Relaxed structures from a DFT study of Ir on Ru's site at the basal ⟨a⟩ edge dislocation in Ru (P63/mmc)

They can include metastable forms and reference structures, such as a clean host or a free molecule. Learned potentials proposed many of the starting structures, and made any amorphous part.

The defect in the dipole's cell (IrRu743), relaxed in PBEsol with the first 500 atoms held:
744
Lattice="41.8698 0 0 0.0729 25.5336 2.3305 0 0 9.3219" pbc="T T T"
Ru 9.901 5.577 0.554
Ru 4.471 1.298 0.74
Ru 15.733 1.311 0.733
Ru 7.262 1.406 0.698
Ru 10.095 1.443 0.69
Ru 12.938 1.419 0.696
Ru 4.173 5.471 0.749
Ru 16.022 5.474 0.738
Ru 7.103 5.578 0.681
Ru 13.245 5.621 0.669
Ru 26.88 0.746 0.822
Ru 29.653 0.678 0.839
Ru 32.44 0.684 0.839
Ru 35.215 0.752 0.82
Ru 24.102 0.865 0.804
Ru 37.989 0.869 0.803
Ru 21.319 1.009 0.784
Ru 40.768 1.008 0.784
Ru 1.676 1.15 0.764
Ru 18.534 1.159 0.763
Ru 29.698 4.915 0.788
Ru 32.416 4.92 0.789
Ru 26.981 4.971 0.786
Ru 35.134 4.976 0.785
Ru 24.264 5.072 0.781
Ru 37.849 5.077 0.781
Ru 21.541 5.201 0.775
Ru 40.57 5.202 0.775
Ru 1.43 5.335 0.768
Ru 18.815 5.339 0.767
Ru 8.628 3.496 1.405
Ru 11.547 3.532 1.365
Ru 0.19 3.17 1.537
Ru 20.036 3.173 1.536
Ru 2.963 3.311 1.514
Ru 17.249 3.324 1.504
Ru 5.788 3.47 1.456
Ru 14.428 3.473 1.461
Ru 36.436 7.144 1.549
Ru 38.963 11.541 1.546
Ru 28.304 2.821 1.577
Ru 31.051 2.791 1.58
Ru 33.801 2.825 1.576
Ru 25.554 2.906 1.566
Ru 36.548 2.911 1.566
Ru 22.799 3.031 1.552
Ru 39.3 3.033 1.553
Ru 39.115 7.257 1.551
Ru 20.35 7.39 1.56
Ru 41.782 7.389 1.557
Ru 2.553 7.53 1.575
Ru 17.712 7.539 1.58
Ru 5.15 7.698 1.622
Ru 15.136 7.723 1.636
Ru 41.578 11.687 1.561
Ru 2.316 11.837 1.58
Ru 17.971 11.848 1.583
Ru 4.92 11.984 1.602
Ru 15.368 11.998 1.605
Ru 7.533 12.089 1.621
Ru 10.146 12.115 1.636
Ru 12.755 12.094 1.623
Ru 41.43 16 1.55
Ru 2.19 16.139 1.56
Ru 4.835 16.262 1.568
Ru 7.493 16.35 1.574
Ru 15.468 16.273 1.569
Ru 10.153 16.38 1.577
Ru 12.812 16.356 1.575
Ru 7.663 7.888 1.708
Ru 12.62 7.874 1.74
Ru 10.159 7.818 1.769
Ru 11.422 5.6 2.842
Ru 8.68 5.588 2.918
Ru 8.665 1.425 3.028
Ru 11.523 1.447 3.008
Ru 14.332 1.374 3.049
Ru 5.598 5.536 3.048
Ru 25.491 0.802 3.143
Ru 36.601 0.806 3.144
Ru 22.711 0.936 3.125
Ru 39.378 0.937 3.123
Ru 0.287 1.079 3.105
Ru 19.927 1.083 3.104
Ru 3.072 1.224 3.084
Ru 17.135 1.235 3.081
Ru 5.876 1.366 3.051
Ru 31.057 4.91 3.119
Ru 33.775 4.941 3.117
Ru 25.622 5.018 3.114
Ru 36.492 5.023 3.114
Ru 22.904 5.135 3.109
Ru 39.209 5.138 3.109
Ru 0.062 5.268 3.103
Ru 20.179 5.269 3.102
Ru 2.804 5.402 3.094
Ru 17.424 5.408 3.087
Ru 14.637 5.551 3.055
Ru 39.031 9.393 3.096
Ru 41.662 9.532 3.106
Ru 2.405 9.682 3.123
Ru 17.877 9.694 3.126
Ru 41.514 13.845 3.095
Ru 2.259 13.991 3.11
Ru 4.883 14.128 3.126
Ru 15.413 14.139 3.127
Ru 7.516 14.218 3.138
Ru 12.781 14.225 3.141
Ru 10.149 14.255 3.145
Ru 41.309 18.143 3.099
Ru 2.106 18.274 3.105
Ru 18.208 18.285 3.106
Ru 4.784 18.389 3.108
Ru 15.529 18.399 3.109
Ru 7.47 18.469 3.11
Ru 10.157 18.503 3.111
Ru 12.845 18.476 3.11
Ru 38.25 22.219 3.148
Ru 41.029 22.362 3.119
Ru 1.918 22.499 3.104
Ru 18.419 22.509 3.104
Ru 4.67 22.621 3.091
Ru 15.664 22.633 3.09
Ru 7.418 22.709 3.08
Ru 10.166 22.745 3.076
Ru 12.916 22.717 3.08
Ru 28.269 0.706 3.165
Ru 31.045 0.668 3.172
Ru 33.83 0.711 3.159
Ru 4.992 9.849 3.151
Ru 15.295 9.866 3.158
Ru 7.577 9.971 3.202
Ru 10.145 9.992 3.228
Ru 12.716 9.982 3.209
Ru 10.095 3.496 3.707
Ru 12.965 3.523 3.729
Ru 4.374 3.387 3.818
Ru 15.847 3.402 3.819
Ru 7.219 3.535 3.766
Ru 6.004 24.78 3.836
Ru 14.339 24.794 3.835
Ru 8.776 24.852 3.818
Ru 11.563 24.857 3.816
Ru 29.679 2.797 3.911
Ru 32.426 2.8 3.909
Ru 26.929 2.857 3.902
Ru 35.174 2.863 3.902
Ru 24.178 2.965 3.89
Ru 37.924 2.969 3.89
Ru 21.42 3.101 3.875
Ru 40.679 3.101 3.876
Ru 1.574 3.241 3.858
Ru 18.645 3.248 3.851
Ru 35.094 7.098 3.878
Ru 37.776 7.198 3.88
Ru 21.679 7.32 3.885
Ru 40.451 7.322 3.884
Ru 1.236 7.458 3.894
Ru 19.028 7.463 3.896
Ru 3.858 7.61 3.922
Ru 16.419 7.627 3.931
Ru 40.271 11.614 3.884
Ru 1.012 11.762 3.901
Ru 3.618 11.914 3.922
Ru 16.671 11.926 3.925
Ru 6.225 12.043 3.942
Ru 14.065 12.057 3.946
Ru 40.121 15.926 3.873
Ru 0.873 16.07 3.886
Ru 3.511 16.205 3.895
Ru 16.792 16.215 3.895
Ru 6.163 16.311 3.901
Ru 14.141 16.321 3.902
Ru 8.823 16.374 3.906
Ru 11.482 16.376 3.906
Ru 39.795 20.197 3.889
Ru 0.649 20.329 3.881
Ru 3.369 20.455 3.876
Ru 16.955 20.466 3.876
Ru 6.086 20.557 3.871
Ru 8.803 20.618 3.868
Ru 11.521 20.618 3.868
Ru 14.239 20.567 3.871
Ru 36.747 24.236 3.919
Ru 39.541 24.381 3.892
Ru 0.451 24.524 3.873
Ru 19.899 24.53 3.872
Ru 3.228 24.663 3.855
Ru 17.116 24.674 3.852
Ru 6.408 7.809 3.983
Ru 13.884 7.835 4.021
Ru 8.841 12.116 3.961
Ru 11.449 12.112 3.962
Ru 8.9 7.882 4.086
Ru 11.399 7.853 4.086
Ru 10.269 5.571 5.209
Ru 13.051 5.58 5.301
Ru 21.319 1.009 5.445
Ru 40.768 1.008 5.445
Ru 1.677 1.151 5.426
Ru 18.533 1.158 5.423
Ru 4.471 1.296 5.399
Ru 15.732 1.314 5.398
Ru 7.263 1.408 5.362
Ru 10.099 1.441 5.35
Ru 12.938 1.415 5.354
Ru 29.699 4.918 5.45
Ru 32.417 4.917 5.449
Ru 26.981 4.971 5.446
Ru 35.133 4.976 5.447
Ru 24.264 5.072 5.442
Ru 37.85 5.078 5.442
Ru 21.542 5.2 5.436
Ru 40.57 5.203 5.437
Ru 1.424 5.335 5.429
Ru 18.805 5.34 5.428
Ru 4.2 5.466 5.408
Ru 16.055 5.485 5.403
Ru 6.974 5.611 5.356
Ru 37.711 9.328 5.423
Ru 40.349 9.462 5.431
Ru 1.101 9.605 5.444
Ru 19.177 9.613 5.447
Ru 40.21 13.77 5.416
Ru 0.951 13.918 5.433
Ru 3.57 14.062 5.449
Ru 39.986 18.074 5.423
Ru 0.77 18.21 5.434
Ru 3.444 18.335 5.437
Ru 16.87 18.346 5.438
Ru 6.126 18.435 5.439
Ru 14.188 18.442 5.44
Ru 8.813 18.493 5.441
Ru 11.502 18.498 5.441
Ru 0.54 22.431 5.442
Ru 19.799 22.439 5.442
Ru 3.295 22.563 5.428
Ru 17.041 22.574 5.428
Ru 6.044 22.671 5.416
Ru 8.793 22.734 5.408
Ru 11.54 22.739 5.406
Ru 14.29 22.681 5.415
Ru 26.879 0.745 5.482
Ru 29.655 0.68 5.501
Ru 32.442 0.682 5.499
Ru 35.215 0.753 5.481
Ru 24.102 0.865 5.465
Ru 37.99 0.869 5.463
Ru 3.703 9.761 5.466
Ru 16.585 9.782 5.469
Ru 6.28 9.925 5.505
Ru 14.003 9.938 5.516
Ru 16.725 14.076 5.45
Ru 6.198 14.183 5.463
Ru 8.833 14.246 5.474
Ru 14.098 14.19 5.466
Ru 11.465 14.251 5.474
Ru 39.644 22.291 5.46
Ru 8.864 9.995 5.552
Ru 11.425 9.997 5.553
Ru 8.654 3.524 6.037
Ru 5.778 3.46 6.131
Ru 11.563 3.492 6.06
Ru 14.411 3.491 6.104
Ru 10.173 24.868 6.145
Ru 28.303 2.821 6.237
Ru 31.052 2.791 6.241
Ru 33.8 2.825 6.238
Ru 25.555 2.905 6.227
Ru 36.549 2.911 6.227
Ru 22.8 3.03 6.213
Ru 39.301 3.033 6.214
Ru 0.189 3.17 6.199
Ru 20.034 3.174 6.195
Ru 2.968 3.313 6.171
Ru 17.253 3.323 6.17
Ru 36.436 7.144 6.209
Ru 39.115 7.258 6.212
Ru 20.35 7.39 6.219
Ru 41.782 7.389 6.219
Ru 2.556 7.528 6.234
Ru 17.717 7.541 6.242
Ru 38.963 11.541 6.207
Ru 41.578 11.687 6.222
Ru 2.316 11.837 6.241
Ru 17.971 11.849 6.244
Ru 41.43 15.999 6.211
Ru 2.19 16.139 6.221
Ru 4.835 16.262 6.229
Ru 7.493 16.349 6.235
Ru 15.468 16.273 6.23
Ru 10.152 16.38 6.238
Ru 12.812 16.356 6.235
Ru 38.414 20.13 6.224
Ru 41.158 20.264 6.215
Ru 2.01 20.394 6.209
Ru 18.316 20.404 6.209
Ru 4.727 20.509 6.204
Ru 15.597 20.52 6.204
Ru 7.445 20.594 6.2
Ru 10.162 20.626 6.198
Ru 12.879 20.6 6.2
Ru 38.146 24.308 6.234
Ru 21.291 24.456 6.213
Ru 40.931 24.453 6.213
Ru 1.84 24.595 6.194
Ru 18.507 24.604 6.193
Ru 4.617 24.726 6.174
Ru 15.727 24.736 6.174
Ru 7.388 24.823 6.159
Ru 12.949 24.831 6.153
Ru 5.148 7.696 6.282
Ru 15.139 7.734 6.302
Ru 4.92 11.984 6.263
Ru 15.369 11.998 6.266
Ru 7.533 12.088 6.28
Ru 10.145 12.115 6.297
Ru 12.755 12.094 6.286
Ru 35.341 24.166 6.268
Ru 10.139 7.82 6.431
Ru 7.669 7.877 6.381
Ru 12.633 7.89 6.387
Ru 8.727 5.606 7.514
Ru 11.46 5.591 7.553
Ru 3.073 1.223 7.745
Ru 17.135 1.237 7.741
Ru 5.872 1.363 7.715
Ru 8.673 1.441 7.674
Ru 11.529 1.432 7.689
Ru 14.325 1.382 7.705
Ru 5.578 5.539 7.727
Ru 14.614 5.551 7.693
Ru 7.418 22.709 7.742
Ru 10.167 22.744 7.737
Ru 12.915 22.716 7.74
Ru 28.265 0.705 7.822
Ru 31.051 0.667 7.833
Ru 33.826 0.711 7.824
Ru 25.493 0.8 7.807
Ru 36.601 0.808 7.803
Ru 22.712 0.935 7.785
Ru 39.378 0.937 7.785
Ru 0.286 1.079 7.766
Ru 19.926 1.083 7.765
Ru 31.057 4.91 7.78
Ru 33.775 4.941 7.779
Ru 25.622 5.018 7.775
Ru 36.492 5.023 7.775
Ru 22.904 5.135 7.77
Ru 39.209 5.138 7.77
Ru 0.06 5.268 7.764
Ru 20.178 5.269 7.763
Ru 2.807 5.401 7.752
Ru 17.427 5.41 7.752
Ru 39.031 9.393 7.757
Ru 41.662 9.532 7.768
Ru 2.405 9.682 7.783
Ru 17.878 9.694 7.788
Ru 4.992 9.846 7.812
Ru 15.296 9.871 7.82
Ru 41.515 13.844 7.756
Ru 2.259 13.991 7.771
Ru 4.883 14.127 7.786
Ru 15.413 14.14 7.789
Ru 7.516 14.219 7.8
Ru 12.781 14.225 7.801
Ru 10.149 14.255 7.806
Ru 41.309 18.143 7.761
Ru 2.105 18.275 7.767
Ru 18.207 18.285 7.767
Ru 4.785 18.389 7.769
Ru 15.53 18.399 7.77
Ru 7.469 18.47 7.771
Ru 10.158 18.503 7.772
Ru 12.845 18.476 7.771
Ru 38.255 22.221 7.804
Ru 41.028 22.362 7.781
Ru 1.919 22.499 7.765
Ru 18.419 22.508 7.765
Ru 4.671 22.622 7.751
Ru 15.664 22.633 7.752
Ru 7.572 9.978 7.861
Ru 10.147 9.992 7.889
Ru 12.711 9.979 7.872
Ru 7.233 3.523 8.403
Ru 10.09 3.501 8.373
Ru 12.978 3.547 8.415
Ru 21.419 3.101 8.536
Ru 40.678 3.101 8.538
Ru 1.576 3.241 8.517
Ru 18.647 3.249 8.515
Ru 4.365 3.387 8.488
Ru 15.836 3.402 8.469
Ru 35.094 7.1 8.539
Ru 37.776 7.197 8.541
Ru 21.679 7.32 8.545
Ru 40.451 7.322 8.545
Ru 40.271 11.614 8.545
Ru 40.12 15.926 8.534
Ru 0.873 16.071 8.547
Ru 39.789 20.197 8.549
Ru 0.649 20.33 8.542
Ru 3.37 20.455 8.537
Ru 16.956 20.466 8.537
Ru 6.086 20.557 8.532
Ru 8.803 20.615 8.529
Ru 11.521 20.622 8.529
Ru 14.238 20.566 8.532
Ru 0.45 24.524 8.534
Ru 19.899 24.531 8.533
Ru 3.229 24.663 8.515
Ru 17.116 24.675 8.513
Ru 6.003 24.781 8.498
Ru 8.778 24.85 8.479
Ru 14.338 24.793 8.495
Ru 11.565 24.858 8.479
Ru 29.678 2.797 8.571
Ru 32.425 2.8 8.572
Ru 26.929 2.857 8.563
Ru 35.175 2.863 8.563
Ru 24.178 2.964 8.551
Ru 37.923 2.969 8.551
Ru 1.237 7.458 8.554
Ru 19.03 7.463 8.559
Ru 3.858 7.607 8.583
Ru 16.42 7.631 8.595
Ru 1.012 11.762 8.562
Ru 3.618 11.912 8.583
Ru 16.671 11.928 8.587
Ru 6.224 12.047 8.604
Ru 8.841 12.112 8.62
Ru 11.449 12.118 8.625
Ru 14.064 12.053 8.607
Ru 3.511 16.204 8.556
Ru 16.792 16.216 8.557
Ru 6.163 16.312 8.562
Ru 14.141 16.32 8.564
Ru 8.823 16.373 8.567
Ru 11.483 16.377 8.567
Ru 36.747 24.234 8.578
Ru 39.541 24.382 8.554
Ru 6.411 7.811 8.66
Ru 13.888 7.837 8.66
Ru 8.905 7.877 8.739
Ru 11.405 7.865 8.753
Ru 37.71 9.328 10.084
Ru 40.349 9.461 10.092
Ru 1.102 9.605 10.105
Ru 19.177 9.613 10.107
Ru 3.701 9.763 10.126
Ru 16.581 9.779 10.133
Ru 40.21 13.77 10.077
Ru 0.951 13.918 10.094
Ru 3.57 14.063 10.11
Ru 16.725 14.075 10.112
Ru 6.198 14.181 10.124
Ru 8.833 14.248 10.134
Ru 11.465 14.249 10.136
Ru 14.098 14.192 10.126
Ru 39.985 18.074 10.086
Ru 0.77 18.21 10.094
Ru 3.444 18.335 10.098
Ru 16.87 18.346 10.099
Ru 6.126 18.434 10.101
Ru 14.188 18.444 10.101
Ru 8.813 18.495 10.102
Ru 11.502 18.497 10.102
Ru 39.642 22.291 10.123
Ru 0.54 22.431 10.102
Ru 19.8 22.439 10.104
Ru 3.295 22.563 10.089
Ru 17.041 22.575 10.089
Ru 6.044 22.671 10.077
Ru 8.793 22.735 10.068
Ru 11.541 22.739 10.069
Ru 14.289 22.68 10.076
Ru 6.283 9.923 10.167
Ru 14.004 9.938 10.177
Ru 8.863 10.001 10.21
Ru 11.424 9.991 10.218
Ru 4.617 24.724 10.837
Ru 15.725 24.739 10.833
Ru 7.392 24.823 10.816
Ru 12.953 24.833 10.817
Ru 10.167 24.869 10.807
Ru 38.411 20.131 10.888
Ru 41.159 20.264 10.876
Ru 2.01 20.394 10.87
Ru 18.316 20.404 10.87
Ru 4.728 20.509 10.865
Ru 15.597 20.52 10.865
Ru 7.445 20.593 10.861
Ru 10.162 20.626 10.859
Ru 12.88 20.6 10.861
Ru 35.346 24.169 10.926
Ru 38.145 24.309 10.896
Ru 21.292 24.456 10.874
Ru 40.932 24.453 10.874
Ru 1.84 24.595 10.855
Ru 18.506 24.604 10.854
Ru 31.086 15.546 1.425
Ir 28.514 15.557 1.444
Ru 31.063 7.032 1.546
Ru 25.691 7.138 1.548
Ru 28.376 7.06 1.546
Ru 33.751 7.064 1.547
Ru 28.44 11.309 1.515
Ru 31.074 11.28 1.509
Ru 33.706 11.315 1.516
Ru 25.808 11.398 1.528
Ru 36.339 11.405 1.531
Ru 23.187 11.537 1.544
Ru 33.653 15.555 1.454
Ru 25.92 15.669 1.496
Ru 36.234 15.684 1.504
Ru 23.345 15.845 1.529
Ru 38.818 15.849 1.534
Ru 20.737 16.004 1.549
Ru 23.013 7.254 1.551
Ru 20.575 11.691 1.562
Ru 18.112 16.149 1.561
Ru 28.592 17.66 2.941
Ru 31.091 17.721 2.885
Ru 33.558 17.658 2.931
Ru 28.468 13.434 3.036
Ru 31.08 13.418 3.021
Ru 33.69 13.445 3.036
Ru 26.081 17.808 3.017
Ru 36.078 17.833 3.033
Ru 28.34 4.937 3.118
Ru 28.409 9.18 3.082
Ru 31.069 9.156 3.079
Ru 33.728 9.184 3.082
Ru 25.753 9.265 3.088
Ru 36.386 9.271 3.088
Ru 23.109 9.389 3.095
Ru 20.483 9.535 3.108
Ru 25.851 13.538 3.052
Ru 36.303 13.547 3.053
Ru 23.25 13.69 3.073
Ru 38.906 13.694 3.076
Ru 20.646 13.848 3.094
Ru 18.035 14.001 3.112
Ru 23.504 17.998 3.076
Ru 38.667 18.003 3.083
Ru 20.87 18.149 3.098
Ru 23.964 22.217 3.147
Ru 21.184 22.365 3.122
Ru 26.803 22.049 3.212
Ru 35.438 22.072 3.188
Ru 29.652 22.045 3.259
Ru 32.563 22.012 3.284
Ru 29.757 11.285 3.843
Ru 32.389 11.289 3.842
Ru 29.801 15.539 3.768
Ru 32.361 15.542 3.762
Ru 27.217 15.601 3.805
Ru 34.944 15.607 3.81
Ru 24.637 15.758 3.847
Ru 29.718 7.037 3.877
Ru 32.407 7.041 3.877
Ru 27.032 7.095 3.877
Ru 24.351 7.193 3.88
Ru 27.124 11.347 3.852
Ru 35.024 11.35 3.854
Ru 24.496 11.463 3.867
Ru 37.652 11.47 3.868
Ru 21.88 11.614 3.884
Ru 19.273 11.769 3.903
Ru 37.521 15.769 3.851
Ru 22.045 15.927 3.871
Ru 19.427 16.078 3.887
Ru 25.161 20.055 3.913
Ru 37.017 20.066 3.911
Ru 22.413 20.2 3.889
Ru 19.677 20.338 3.882
Ru 25.484 24.225 3.919
Ru 22.684 24.381 3.895
Ru 34.241 19.922 3.966
Ru 28.155 19.959 4.01
Ru 28.278 24.123 3.964
Ru 31.117 24.095 3.969
Ru 33.954 24.125 3.957
Ru 30.944 19.966 4.112
Ru 29.83 17.682 5.232
Ru 32.329 17.657 5.228
Ru 27.341 17.706 5.296
Ru 34.819 17.72 5.331
Ru 27.08 9.216 5.415
Ru 29.739 9.16 5.411
Ru 32.399 9.161 5.411
Ru 35.058 9.222 5.416
Ru 24.429 9.324 5.422
Ru 21.794 9.461 5.431
Ru 29.774 13.424 5.355
Ru 32.382 13.419 5.355
Ru 27.157 13.48 5.371
Ru 34.998 13.489 5.375
Ru 24.551 13.613 5.392
Ru 37.605 13.617 5.395
Ru 21.949 13.77 5.414
Ru 19.341 13.926 5.434
Ru 24.804 17.913 5.387
Ru 37.366 17.921 5.394
Ru 22.193 18.076 5.421
Ru 19.542 18.218 5.433
Ru 25.369 22.138 5.498
Ru 36.842 22.144 5.501
Ru 22.573 22.291 5.466
Ru 28.25 22.014 5.589
Ru 31.119 22.041 5.612
Ru 33.995 21.997 5.555
Ru 31.078 15.545 6.088
Ru 28.507 15.555 6.106
Ru 33.647 15.562 6.113
Ru 31.063 7.032 6.207
Ru 25.691 7.139 6.209
Ru 28.375 7.061 6.207
Ru 33.75 7.065 6.208
Ru 23.013 7.254 6.212
Ru 28.441 11.312 6.176
Ru 31.073 11.28 6.171
Ru 33.706 11.316 6.178
Ru 25.809 11.399 6.189
Ru 36.339 11.404 6.191
Ru 23.187 11.538 6.205
Ru 20.576 11.691 6.223
Ru 25.929 15.674 6.159
Ru 36.233 15.681 6.165
Ru 23.346 15.845 6.191
Ru 38.818 15.849 6.194
Ru 20.739 16.004 6.21
Ru 18.112 16.149 6.222
Ru 23.793 20.131 6.229
Ru 21.039 20.269 6.215
Ru 24.082 24.305 6.237
Ru 26.577 19.988 6.261
Ru 35.617 19.996 6.273
Ru 29.693 24.09 6.31
Ru 32.551 24.11 6.29
Ru 26.885 24.164 6.269
Ru 32.522 19.947 6.408
Ru 29.787 19.934 6.48
Ru 31.069 17.721 7.546
Ru 33.566 17.645 7.606
Ru 28.606 17.666 7.571
Ru 28.409 9.181 7.742
Ru 31.068 9.156 7.74
Ru 33.728 9.184 7.743
Ru 25.753 9.265 7.748
Ru 36.386 9.27 7.749
Ru 28.467 13.442 7.691
Ru 31.077 13.42 7.68
Ru 33.69 13.445 7.695
Ru 25.853 13.54 7.711
Ru 36.303 13.547 7.714
Ru 23.251 13.691 7.734
Ru 38.907 13.694 7.737
Ru 26.087 17.818 7.683
Ru 36.076 17.83 7.693
Ru 23.509 18 7.738
Ru 38.67 18.001 7.742
Ru 28.34 4.937 7.778
Ru 23.109 9.389 7.757
Ru 20.483 9.535 7.768
Ru 20.646 13.848 7.755
Ru 18.035 14.002 7.773
Ru 20.871 18.149 7.758
Ru 23.967 22.215 7.813
Ru 21.182 22.366 7.782
Ru 32.587 22.041 7.915
Ru 26.787 22.066 7.855
Ru 35.428 22.061 7.864
Ru 29.669 22.007 7.952
Ru 29.802 15.546 8.415
Ru 32.362 15.535 8.428
Ru 29.719 7.039 8.537
Ru 32.407 7.04 8.537
Ru 27.032 7.093 8.539
Ru 24.351 7.193 8.541
Ru 27.123 11.346 8.512
Ru 29.758 11.287 8.501
Ru 32.389 11.287 8.504
Ru 35.024 11.352 8.514
Ru 24.496 11.465 8.527
Ru 37.652 11.469 8.529
Ru 21.88 11.614 8.544
Ru 27.216 15.602 8.457
Ru 34.941 15.608 8.47
Ru 24.641 15.761 8.507
Ru 37.523 15.767 8.513
Ru 22.045 15.927 8.532
Ru 19.428 16.078 8.547
Ru 19.678 20.338 8.543
Ru 19.273 11.769 8.564
Ru 27.97 19.917 8.643
Ru 34.107 19.956 8.642
Ru 25.193 20.065 8.577
Ru 37.045 20.061 8.57
Ru 22.404 20.2 8.551
Ru 28.279 24.119 8.622
Ru 31.121 24.093 8.629
Ru 33.956 24.128 8.622
Ru 25.483 24.229 8.584
Ru 22.684 24.38 8.554
Ru 31.31 19.959 8.769
Ru 29.828 17.683 9.878
Ru 32.325 17.664 9.898
Ru 29.778 13.409 10.01
Ru 32.383 13.422 10.018
Ru 27.154 13.475 10.029
Ru 35 13.485 10.034
Ru 27.337 17.716 9.979
Ru 34.817 17.718 9.976
Ru 24.803 17.91 10.044
Ru 27.08 9.217 10.075
Ru 29.739 9.159 10.071
Ru 32.398 9.162 10.072
Ru 35.058 9.221 10.077
Ru 24.429 9.323 10.083
Ru 21.794 9.461 10.092
Ru 24.55 13.61 10.052
Ru 37.605 13.619 10.056
Ru 21.948 13.77 10.075
Ru 19.341 13.926 10.094
Ru 37.366 17.923 10.055
Ru 22.191 18.076 10.081
Ru 19.542 18.218 10.094
Ru 22.57 22.291 10.124
Ru 28.236 21.99 10.224
Ru 33.981 22.011 10.239
Ru 25.38 22.139 10.169
Ru 36.852 22.144 10.154
Ru 31.125 22.037 10.268
Ru 26.594 19.989 10.944
Ru 35.638 19.993 10.915
Ru 23.79 20.129 10.887
Ru 21.04 20.27 10.877
Ru 26.892 24.157 10.934
Ru 24.082 24.303 10.898
Ru 29.687 24.105 10.951
Ru 32.544 24.093 10.967
Ru 29.754 19.948 11.087
Ru 32.476 19.929 11.134
